Relaxed structures from a DFT study of these cases:
- MoOF4 adsorbed on Si(100)-(2×1), with one H on each dimer atom
- the reaction Si-H* + MoOF4 → Si-F* + MoHOF3 on Si(100)-(2×1), with one H on each dimer atom
- the reaction Si-H* + MoOF4 → Si-(MoOF4·H)* on Si(100)-(2×1), with one H on each dimer atom
- the reaction MoOF4 → MoOF3* + F* (opening one of the surface's Si-Si bonds) on Si(100)-(2×1), with one H on each dimer atom
- the reaction MoOF4 → MoOF4* (in which the surface's Si-H bond parts) on Si(100)-(2×1), with one H on each dimer atom

They can include metastable forms and reference structures, such as a clean host or a free molecule. Learned potentials proposed many of the starting structures, and made any amorphous part.

A slab (F4H24MoOSi56), relaxed in r2SCAN+rVV10 with the first 32 atoms held:
86
Lattice="10.8715 0 0 0 10.8715 0 0 0 27.5" pbc="T T F"
H 0.806 0.806 6.006
H 6.239 0.804 6
H 1.912 1.912 6.006
H 7.35 1.914 6
H 3.524 3.524 6.006
H 8.957 3.522 6
H 4.63 4.63 6.006
H 10.068 4.632 6
H 0.804 6.239 6
H 6.242 6.242 6.006
H 7.348 7.348 6.006
H 1.914 7.35 6
H 3.522 8.957 6
H 8.959 8.959 6.006
H 4.632 10.068 6
H 10.066 10.066 6.006
Si 0 0 6.928
Si 5.436 0 6.928
Si 2.718 2.718 6.928
Si 8.154 2.718 6.928
Si 0 5.436 6.928
Si 5.436 5.436 6.928
Si 2.718 8.154 6.928
Si 8.154 8.154 6.928
Si 4.077 1.359 8.287
Si 9.513 1.359 8.287
Si 1.359 4.077 8.287
Si 6.795 4.077 8.287
Si 4.077 6.795 8.287
Si 9.513 6.795 8.287
Si 1.359 9.513 8.287
Si 6.795 9.513 8.287
Si 8.127 0.028 9.645
Si 5.458 2.696 9.643
Si 10.856 2.726 9.642
Si 8.172 5.43 9.644
Si 2.697 5.457 9.645
Si 0.026 8.128 9.645
Si 5.428 8.17 9.642
Si 2.724 10.854 9.644
Si 4.078 4.076 10.921
Si 9.513 9.513 10.913
Si 1.338 1.34 10.954
Si 9.517 4.079 11.046
Si 6.814 6.816 10.954
Si 4.076 9.509 11.045
Si 6.791 1.363 11.086
Si 1.361 6.793 11.086
Si 2.715 2.713 12.237
Si 5.441 5.439 12.237
Si 8.177 8.201 12.282
Si 10.825 10.848 12.282
Si 8.166 2.748 12.453
Si 0.005 5.403 12.462
Si 2.752 8.149 12.461
Si 5.406 10.86 12.453
Si 9.561 1.327 13.731
Si 3.999 1.426 13.719
Si 1.448 3.995 13.736
Si 6.728 4.155 13.719
Si 4.159 6.706 13.736
Si 9.422 6.816 13.711
Si 6.826 9.465 13.731
Si 1.339 9.603 13.711
Si 4.95 3.204 14.929
Si 2.217 0.522 14.969
Si 0.501 2.22 14.958
Si 3.254 4.9 14.953
Si 7.632 5.937 14.97
Si 5.934 7.653 14.959
Si 0.086 8.069 14.96
Si 8.119 0.035 15.059
F 1.217 6.934 15.471
H 7.189 0.965 15.764
H 8.878 10.147 16.086
H 5.327 2.827 16.322
H 2.595 0.13 16.356
H 0.13 2.6 16.351
H 2.917 5.238 16.367
H 8.025 5.559 16.356
H 5.554 8.025 16.352
O 10.575 8.459 16.522
F 10.75 5.797 17.608
F 2.378 8.29 17.577
Mo 0.782 7.392 17.711
F 0.578 7.623 19.541

A slab (F4H24MoOSi56), relaxed in r2SCAN+rVV10 with the first 32 atoms held:
86
Lattice="10.8715 0 0 0 10.8715 0 0 0 27.5" pbc="T T F"
H 0.806 0.806 6.006
H 6.239 0.804 6
H 1.912 1.912 6.006
H 7.35 1.914 6
H 3.524 3.524 6.006
H 8.957 3.522 6
H 4.63 4.63 6.006
H 10.068 4.632 6
H 0.804 6.239 6
H 6.242 6.242 6.006
H 7.348 7.348 6.006
H 1.914 7.35 6
H 3.522 8.957 6
H 8.959 8.959 6.006
H 4.632 10.068 6
H 10.066 10.066 6.006
Si 0 0 6.928
Si 5.436 0 6.928
Si 2.718 2.718 6.928
Si 8.154 2.718 6.928
Si 0 5.436 6.928
Si 5.436 5.436 6.928
Si 2.718 8.154 6.928
Si 8.154 8.154 6.928
Si 4.077 1.359 8.287
Si 9.513 1.359 8.287
Si 1.359 4.077 8.287
Si 6.795 4.077 8.287
Si 4.077 6.795 8.287
Si 9.513 6.795 8.287
Si 1.359 9.513 8.287
Si 6.795 9.513 8.287
Si 8.132 0.023 9.645
Si 5.459 2.695 9.644
Si 10.849 2.743 9.643
Si 8.178 5.414 9.642
Si 2.694 5.46 9.646
Si 0.023 8.131 9.646
Si 5.411 8.176 9.643
Si 2.74 10.847 9.642
Si 1.357 1.356 10.915
Si 4.077 4.077 10.92
Si 6.797 6.796 10.915
Si 9.513 9.513 10.923
Si 6.795 1.359 11.083
Si 9.521 4.087 11.081
Si 1.358 6.796 11.09
Si 4.067 9.505 11.082
Si 0.003 0 12.237
Si 2.716 2.713 12.231
Si 5.44 5.438 12.232
Si 8.153 8.151 12.237
Si 8.165 2.726 12.47
Si 0 5.446 12.5
Si 2.707 8.154 12.5
Si 5.428 10.861 12.471
Si 9.593 1.298 13.715
Si 3.996 1.415 13.713
Si 1.428 3.989 13.728
Si 6.739 4.158 13.713
Si 4.164 6.727 13.73
Si 9.434 6.881 13.745
Si 6.856 9.433 13.716
Si 1.272 9.591 13.747
Si 4.971 3.183 14.914
Si 3.28 4.874 14.874
Si 10.32 8.705 14.948
Si 8.627 10.399 14.92
Si 2.211 0.506 14.958
Si 0.506 2.208 14.96
Si 7.649 5.943 14.957
Si 5.946 7.647 14.96
H 2.6 0.131 16.349
H 0.122 2.595 16.348
H 5.32 2.834 16.322
H 3.001 5.158 16.326
H 8.024 5.554 16.348
F 0.456 5.835 16.304
H 5.559 8.028 16.349
H 8.249 10.778 16.313
H 10.613 8.41 16.375
F 2.259 7.638 16.517
Mo 1.605 6.341 17.682
F 1.462 4.602 18.284
F 3.25 6.411 18.517
O 0.617 7.193 18.702

A slab (F4H24MoOSi56), relaxed in r2SCAN+rVV10 with the first 32 atoms held:
86
Lattice="10.8715 0 0 0 10.8715 0 0 0 27.5" pbc="T T F"
H 0.806 0.806 6.006
H 6.239 0.804 6
H 1.912 1.912 6.006
H 7.35 1.914 6
H 3.524 3.524 6.006
H 8.957 3.522 6
H 4.63 4.63 6.006
H 10.068 4.632 6
H 0.804 6.239 6
H 6.242 6.242 6.006
H 7.348 7.348 6.006
H 1.914 7.35 6
H 3.522 8.957 6
H 8.959 8.959 6.006
H 4.632 10.068 6
H 10.066 10.066 6.006
Si 0 0 6.928
Si 5.436 0 6.928
Si 2.718 2.718 6.928
Si 8.154 2.718 6.928
Si 0 5.436 6.928
Si 5.436 5.436 6.928
Si 2.718 8.154 6.928
Si 8.154 8.154 6.928
Si 4.077 1.359 8.287
Si 9.513 1.359 8.287
Si 1.359 4.077 8.287
Si 6.795 4.077 8.287
Si 4.077 6.795 8.287
Si 9.513 6.795 8.287
Si 1.359 9.513 8.287
Si 6.795 9.513 8.287
Si 8.129 0.022 9.643
Si 5.458 2.693 9.642
Si 10.85 2.741 9.645
Si 8.177 5.413 9.644
Si 2.696 5.461 9.643
Si 0.025 8.132 9.642
Si 5.412 8.178 9.647
Si 2.741 10.849 9.647
Si 1.359 1.359 10.923
Si 4.075 4.074 10.915
Si 6.795 6.795 10.92
Si 9.514 9.514 10.915
Si 6.785 1.351 11.082
Si 9.513 4.076 11.083
Si 1.368 6.805 11.081
Si 4.076 9.513 11.09
Si 2.721 2.718 12.238
Si 5.434 5.431 12.231
Si 8.157 8.156 12.233
Si -0.001 10.869 12.237
Si 5.425 0.001 12.5
Si 8.146 2.707 12.472
Si 0.011 5.444 12.471
Si 2.718 8.164 12.5
Si 9.574 1.28 13.716
Si 3.989 1.437 13.748
Si 1.438 4.016 13.716
Si 6.713 4.133 13.713
Si 4.145 6.706 13.729
Si 9.456 6.875 13.713
Si 6.881 9.446 13.731
Si 1.28 9.598 13.744
Si 0.474 2.244 14.921
Si 7.688 5.901 14.915
Si 5.997 7.592 14.873
Si 2.166 0.548 14.95
Si 4.929 3.224 14.959
Si 3.223 4.926 14.961
Si 10.367 8.66 14.956
Si 8.664 10.365 14.96
H 0.093 2.625 16.314
H 5.32 2.847 16.348
H 2.838 5.313 16.349
H 8.037 5.552 16.323
H 5.719 7.877 16.324
H 10.745 8.27 16.346
F 3.154 8.522 16.318
H 8.277 10.745 16.35
H 2.46 0.25 16.376
F 4.944 10.331 16.573
Mo 4.304 9.001 17.704
F 4.193 7.243 18.255
F 5.944 9.077 18.547
O 3.303 9.809 18.747

A slab (F4H24MoOSi56), relaxed in r2SCAN+rVV10 with the first 32 atoms held:
86
Lattice="10.8715 0 0 0 10.8715 0 0 0 27.5" pbc="T T F"
H 0.806 0.806 6.006
H 6.239 0.804 6
H 1.912 1.912 6.006
H 7.35 1.914 6
H 3.524 3.524 6.006
H 8.957 3.522 6
H 4.63 4.63 6.006
H 10.068 4.632 6
H 0.804 6.239 6
H 6.242 6.242 6.006
H 7.348 7.348 6.006
H 1.914 7.35 6
H 3.522 8.957 6
H 8.959 8.959 6.006
H 4.632 10.068 6
H 10.066 10.066 6.006
Si 0 0 6.928
Si 5.436 0 6.928
Si 2.718 2.718 6.928
Si 8.154 2.718 6.928
Si 0 5.436 6.928
Si 5.436 5.436 6.928
Si 2.718 8.154 6.928
Si 8.154 8.154 6.928
Si 4.077 1.359 8.287
Si 9.513 1.359 8.287
Si 1.359 4.077 8.287
Si 6.795 4.077 8.287
Si 4.077 6.795 8.287
Si 9.513 6.795 8.287
Si 1.359 9.513 8.287
Si 6.795 9.513 8.287
Si 8.13 0.024 9.641
Si 5.453 2.701 9.647
Si 10.862 2.737 9.644
Si 8.166 5.416 9.645
Si 2.694 5.46 9.648
Si 0.029 8.126 9.637
Si 5.417 8.163 9.644
Si 2.739 10.859 9.645
Si 1.376 1.375 10.945
Si 4.072 4.084 10.934
Si 6.778 6.777 10.946
Si 9.519 9.507 10.9
Si 6.791 1.363 11.075
Si 9.519 4.08 11.059
Si 1.359 6.796 11.089
Si 4.074 9.506 11.059
Si 8.164 8.149 12.216
Si 0.004 10.863 12.217
Si 2.738 2.743 12.289
Si 5.409 5.42 12.292
Si 8.176 2.719 12.451
Si 10.849 5.444 12.475
Si 2.711 8.176 12.476
Si 5.436 10.849 12.452
Si 9.588 1.27 13.69
Si 4.012 1.379 13.727
Si 1.364 3.999 13.749
Si 6.777 4.145 13.727
Si 9.425 6.877 13.729
Si 6.883 9.433 13.687
Si 1.276 9.599 13.728
Si 4.15 6.789 13.757
Si 10.359 8.667 14.943
Si 8.653 10.37 14.922
Si 2.194 0.508 14.968
Si 0.462 2.187 14.961
Si 5.265 2.893 15.012
Si 2.988 5.161 14.994
Si 7.645 5.961 14.974
Si 5.964 7.694 14.967
O 4.14 4.026 15.561
H 5.875 2.274 16.215
H 10.844 2.528 16.322
H 5.642 8.2 16.324
H 10.735 8.291 16.336
H 8.261 10.761 16.307
H 2.569 0.121 16.357
H 8.035 5.583 16.361
H 2.363 6.178 16.997
F 2.163 3.39 17.147
F 4.587 6.133 17.117
Mo 3.305 4.817 17.452
F 4.78 4.015 18.335
F 2.435 5.098 19.064

A slab (F4H24MoOSi56), relaxed in r2SCAN+rVV10 with the first 32 atoms held:
86
Lattice="10.8715 0 0 0 10.8715 0 0 0 27.5" pbc="T T F"
H 0.806 0.806 6.006
H 6.239 0.804 6
H 1.912 1.912 6.006
H 7.35 1.914 6
H 3.524 3.524 6.006
H 8.957 3.522 6
H 4.63 4.63 6.006
H 10.068 4.632 6
H 0.804 6.239 6
H 6.242 6.242 6.006
H 7.348 7.348 6.006
H 1.914 7.35 6
H 3.522 8.957 6
H 8.959 8.959 6.006
H 4.632 10.068 6
H 10.066 10.066 6.006
Si 0 0 6.928
Si 5.436 0 6.928
Si 2.718 2.718 6.928
Si 8.154 2.718 6.928
Si 0 5.436 6.928
Si 5.436 5.436 6.928
Si 2.718 8.154 6.928
Si 8.154 8.154 6.928
Si 4.077 1.359 8.287
Si 9.513 1.359 8.287
Si 1.359 4.077 8.287
Si 6.795 4.077 8.287
Si 4.077 6.795 8.287
Si 9.513 6.795 8.287
Si 1.359 9.513 8.287
Si 6.795 9.513 8.287
Si 8.132 0.025 9.641
Si 5.461 2.696 9.643
Si 10.849 2.74 9.647
Si 8.178 5.412 9.647
Si 2.694 5.458 9.641
Si 0.023 8.129 9.643
Si 5.413 8.177 9.644
Si 2.74 10.85 9.645
Si 1.359 1.359 10.925
Si 4.074 4.075 10.915
Si 6.794 6.794 10.919
Si 9.515 9.516 10.913
Si 6.806 1.369 11.082
Si 9.513 4.075 11.09
Si 1.352 6.785 11.081
Si 4.077 9.514 11.084
Si 2.719 2.721 12.239
Si 5.431 5.434 12.232
Si 8.156 8.16 12.228
Si 10.869 10.87 12.239
Si 5.444 0.012 12.47
Si 8.165 2.718 12.503
Si 0.002 5.425 12.499
Si 2.708 8.146 12.471
Si 9.601 1.281 13.75
Si 4.017 1.439 13.716
Si 1.439 3.991 13.748
Si 6.708 4.145 13.731
Si 4.133 6.714 13.714
Si 9.445 6.884 13.723
Si 6.877 9.458 13.71
Si 1.279 9.572 13.718
Si 2.247 0.472 14.921
Si 7.592 6.002 14.866
Si 5.901 7.692 14.911
Si 0.554 2.167 14.952
Si 4.927 3.225 14.963
Si 3.224 4.929 14.96
Si 10.364 8.661 14.961
Si 8.661 10.365 14.957
H 2.63 0.088 16.311
F 8.578 3.206 16.342
H 7.882 5.736 16.318
H 5.556 8.04 16.321
H 10.743 8.265 16.349
H 8.267 10.736 16.347
H 0.259 2.463 16.378
H 5.315 2.843 16.352
H 2.85 5.317 16.351
F 10.38 5.019 16.459
Mo 9.107 4.403 17.672
F 7.383 4.264 18.319
F 9.186 6.075 18.45
O 9.99 3.46 18.709

A slab (F4H24MoOSi56), relaxed in r2SCAN+rVV10 with the first 32 atoms held:
86
Lattice="10.8715 0 0 0 10.8715 0 0 0 27.5" pbc="T T F"
H 0.806 0.806 6.006
H 6.239 0.804 6
H 1.912 1.912 6.006
H 7.35 1.914 6
H 3.524 3.524 6.006
H 8.957 3.522 6
H 4.63 4.63 6.006
H 10.068 4.632 6
H 0.804 6.239 6
H 6.242 6.242 6.006
H 7.348 7.348 6.006
H 1.914 7.35 6
H 3.522 8.957 6
H 8.959 8.959 6.006
H 4.632 10.068 6
H 10.066 10.066 6.006
Si 0 0 6.928
Si 5.436 0 6.928
Si 2.718 2.718 6.928
Si 8.154 2.718 6.928
Si 0 5.436 6.928
Si 5.436 5.436 6.928
Si 2.718 8.154 6.928
Si 8.154 8.154 6.928
Si 4.077 1.359 8.287
Si 9.513 1.359 8.287
Si 1.359 4.077 8.287
Si 6.795 4.077 8.287
Si 4.077 6.795 8.287
Si 9.513 6.795 8.287
Si 1.359 9.513 8.287
Si 6.795 9.513 8.287
Si 8.132 0.023 9.645
Si 5.459 2.695 9.644
Si 10.85 2.743 9.643
Si 8.178 5.414 9.642
Si 2.694 5.46 9.647
Si 0.023 8.131 9.647
Si 5.411 8.176 9.643
Si 2.74 10.847 9.642
Si 1.357 1.356 10.915
Si 4.077 4.077 10.92
Si 6.797 6.796 10.915
Si 9.513 9.513 10.923
Si 6.795 1.359 11.083
Si 9.521 4.087 11.081
Si 1.358 6.796 11.09
Si 4.067 9.505 11.082
Si 0.003 0 12.238
Si 2.716 2.713 12.231
Si 5.439 5.438 12.233
Si 8.154 8.151 12.237
Si 8.164 2.726 12.471
Si 0 5.446 12.5
Si 2.707 8.155 12.5
Si 5.428 10.861 12.472
Si 9.592 1.298 13.715
Si 3.995 1.415 13.713
Si 1.427 3.989 13.727
Si 6.738 4.158 13.713
Si 4.163 6.728 13.731
Si 9.434 6.881 13.746
Si 6.857 9.433 13.716
Si 1.271 9.591 13.749
Si 4.97 3.183 14.914
Si 3.278 4.874 14.872
Si 8.627 10.399 14.921
Si 2.211 0.507 14.959
Si 0.505 2.209 14.961
Si 7.649 5.942 14.957
Si 5.946 7.647 14.96
Si 10.32 8.702 14.953
H 2.601 0.133 16.349
H 0.12 2.596 16.349
H 5.318 2.835 16.323
H 2.998 5.156 16.323
H 8.026 5.552 16.347
F 0.435 5.806 16.334
H 5.56 8.028 16.35
H 8.242 10.785 16.31
H 10.616 8.402 16.378
F 2.23 7.608 16.598
Mo 1.593 6.269 17.72
F 1.467 4.507 18.26
F 3.242 6.322 18.547
O 0.609 7.076 18.78

A slab (FH23Si56), relaxed in r2SCAN+rVV10 with the first 32 atoms held:
80
Lattice="10.8715 0 0 0 10.8715 0 0 0 27.5" pbc="T T F"
H 0.806 0.806 6.005
H 6.239 0.804 6
H 1.912 1.912 6.005
H 7.35 1.914 6
H 3.524 3.524 6.005
H 8.957 3.522 6
H 4.63 4.63 6.005
H 10.068 4.632 6
H 0.804 6.239 6
H 6.242 6.242 6.005
H 7.348 7.348 6.005
H 1.914 7.35 6
H 3.522 8.957 6
H 8.959 8.959 6.005
H 4.632 10.068 6
H 10.066 10.066 6.005
Si 0 0 6.928
Si 5.436 0 6.928
Si 2.718 2.718 6.928
Si 8.154 2.718 6.928
Si 0 5.436 6.928
Si 5.436 5.436 6.928
Si 2.718 8.154 6.928
Si 8.154 8.154 6.928
Si 4.077 1.359 8.287
Si 9.513 1.359 8.287
Si 1.359 4.077 8.287
Si 6.795 4.077 8.287
Si 4.077 6.795 8.287
Si 9.513 6.795 8.287
Si 1.359 9.513 8.287
Si 6.795 9.513 8.287
Si 8.13 0.023 9.643
Si 5.459 2.694 9.643
Si 10.848 2.741 9.643
Si 8.176 5.415 9.643
Si 2.695 5.459 9.643
Si 0.025 8.129 9.643
Si 5.413 8.178 9.643
Si 2.739 10.849 9.643
Si 1.356 1.358 10.92
Si 4.077 4.076 10.917
Si 6.795 6.798 10.92
Si 9.513 9.512 10.916
Si 6.795 1.359 11.084
Si 9.512 4.079 11.081
Si 1.36 6.793 11.085
Si 4.075 9.513 11.081
Si 2.718 2.717 12.233
Si 5.437 5.435 12.232
Si 8.16 8.154 12.237
Si 0 10.864 12.236
Si 5.432 0.001 12.481
Si 8.153 2.722 12.481
Si 0.002 5.431 12.485
Si 2.722 8.151 12.484
Si 9.59 1.292 13.722
Si 4 1.436 13.725
Si 1.438 3.997 13.726
Si 6.718 4.154 13.725
Si 4.156 6.715 13.725
Si 9.441 6.865 13.727
Si 6.862 9.436 13.724
Si 1.289 9.584 13.727
Si 2.213 0.504 14.946
Si 0.511 2.208 14.947
Si 4.931 3.223 14.946
Si 3.228 4.926 14.945
Si 7.649 5.941 14.946
Si 5.945 7.642 14.947
Si 10.376 8.65 14.943
Si 8.67 10.356 14.919
H 2.592 0.126 16.339
H 0.131 2.586 16.339
H 5.31 2.844 16.339
H 2.85 5.305 16.338
H 8.026 5.562 16.34
H 5.565 8.021 16.339
H 10.735 8.292 16.347
F 8.264 10.765 16.427

A slab (F4H24MoOSi56, net moment 2 μB), relaxed in r2SCAN+rVV10 with the first 32 atoms held:
86
Lattice="10.8715 0 0 0 10.8715 0 0 0 27.5" pbc="T T F"
H 0.806 0.806 6.005
H 6.239 0.804 6
H 1.912 1.912 6.005
H 7.35 1.914 6
H 3.524 3.524 6.005
H 8.957 3.522 6
H 4.63 4.63 6.005
H 10.068 4.632 6
H 0.804 6.239 6
H 6.242 6.242 6.005
H 7.348 7.348 6.005
H 1.914 7.35 6
H 3.522 8.957 6
H 8.959 8.959 6.005
H 4.632 10.068 6
H 10.066 10.066 6.005
Si 0 0 6.928
Si 5.436 0 6.928
Si 2.718 2.718 6.928
Si 8.154 2.718 6.928
Si 0 5.436 6.928
Si 5.436 5.436 6.928
Si 2.718 8.154 6.928
Si 8.154 8.154 6.928
Si 4.077 1.359 8.287
Si 9.513 1.359 8.287
Si 1.359 4.077 8.287
Si 6.795 4.077 8.287
Si 4.077 6.795 8.287
Si 9.513 6.795 8.287
Si 1.359 9.513 8.287
Si 6.795 9.513 8.287
Si 8.126 0.027 9.645
Si 5.458 2.696 9.643
Si 10.856 2.726 9.641
Si 8.172 5.429 9.643
Si 2.697 5.457 9.645
Si 0.026 8.128 9.645
Si 5.428 8.169 9.641
Si 2.724 10.853 9.644
Si 4.078 4.075 10.922
Si 9.513 9.513 10.912
Si 1.339 1.34 10.952
Si 9.518 4.078 11.045
Si 6.813 6.815 10.952
Si 4.075 9.508 11.045
Si 6.791 1.363 11.086
Si 1.361 6.792 11.087
Si 2.715 2.712 12.237
Si 5.442 5.439 12.237
Si 8.175 8.201 12.28
Si 10.824 10.85 12.28
Si 8.166 2.748 12.453
Si 0.005 5.402 12.462
Si 2.751 8.148 12.462
Si 5.405 10.859 12.453
Si 9.562 1.329 13.731
Si 4 1.424 13.718
Si 1.447 3.992 13.737
Si 6.73 4.154 13.718
Si 4.161 6.706 13.737
Si 9.419 6.815 13.708
Si 6.825 9.463 13.731
Si 1.338 9.607 13.709
Si 4.953 3.201 14.928
Si 3.258 4.896 14.949
Si 2.216 0.523 14.969
Si 0.5 2.22 14.963
Si 7.631 5.938 14.969
Si 5.934 7.654 14.963
Si 0.08 8.073 14.953
Si 8.126 0.027 15.057
F 1.23 6.925 15.403
H 7.207 0.947 15.787
H 8.899 10.127 16.065
H 5.33 2.824 16.321
H 2.595 0.122 16.355
H 0.128 2.6 16.355
H 2.931 5.223 16.365
H 8.032 5.559 16.355
H 5.554 8.026 16.355
O 10.577 8.446 16.52
Mo 0.8 7.342 17.649
F 0.308 5.543 17.695
F 2.6 7.829 17.708
F 0.256 7.872 19.36

A slab (H24Si56), relaxed in r2SCAN+rVV10 with the first 32 atoms held:
80
Lattice="10.8715 0 0 0 10.8715 0 0 0 27.5" pbc="T T F"
H 0.806 0.806 6.006
H 6.239 0.804 6
H 1.912 1.912 6.006
H 7.35 1.914 6
H 3.524 3.524 6.006
H 8.957 3.522 6
H 4.63 4.63 6.006
H 10.068 4.632 6
H 0.804 6.239 6
H 6.242 6.242 6.006
H 7.348 7.348 6.006
H 1.914 7.35 6
H 3.522 8.957 6
H 8.959 8.959 6.006
H 4.632 10.068 6
H 10.066 10.066 6.006
Si 0 0 6.928
Si 5.436 0 6.928
Si 2.718 2.718 6.928
Si 8.154 2.718 6.928
Si 0 5.436 6.928
Si 5.436 5.436 6.928
Si 2.718 8.154 6.928
Si 8.154 8.154 6.928
Si 4.077 1.359 8.287
Si 9.513 1.359 8.287
Si 1.359 4.077 8.287
Si 6.795 4.077 8.287
Si 4.077 6.795 8.287
Si 9.513 6.795 8.287
Si 1.359 9.513 8.287
Si 6.795 9.513 8.287
Si 8.13 0.025 9.639
Si 5.458 2.696 9.642
Si 10.851 2.737 9.646
Si 8.175 5.419 9.644
Si 2.695 5.459 9.643
Si 0.027 8.127 9.644
Si 5.417 8.175 9.646
Si 2.736 10.851 9.645
Si 1.35 1.35 10.932
Si 4.077 4.077 10.917
Si 6.804 6.804 10.932
Si 9.511 9.514 10.907
Si 6.796 1.358 11.079
Si 9.518 4.085 11.077
Si 1.363 6.792 11.088
Si 4.069 9.508 11.077
Si 2.718 2.715 12.232
Si 5.439 5.436 12.232
Si 8.187 8.158 12.246
Si 10.868 10.838 12.246
Si 5.422 0.004 12.468
Si 8.15 2.732 12.468
Si 10.868 5.44 12.488
Si 2.714 8.158 12.488
Si 9.614 1.315 13.701
Si 3.994 1.43 13.726
Si 1.439 4 13.723
Si 6.724 4.16 13.726
Si 4.154 6.715 13.723
Si 6.839 9.412 13.701
Si 9.489 6.916 13.753
Si 1.238 9.537 13.753
Si 2.209 0.472 14.933
Si 0.531 2.204 14.95
Si 4.934 3.22 14.94
Si 3.23 4.925 14.944
Si 7.682 5.945 14.933
Si 5.95 7.623 14.95
Si 8.445 10.58 14.934
Si 10.741 8.285 15.265
H 9.532 9.493 15.485
H 2.59 0.121 16.334
H 7.994 0.16 16.283
H 0.132 2.576 16.339
H 5.313 2.842 16.334
H 2.852 5.303 16.338
H 8.033 5.564 16.334
H 5.578 8.022 16.339
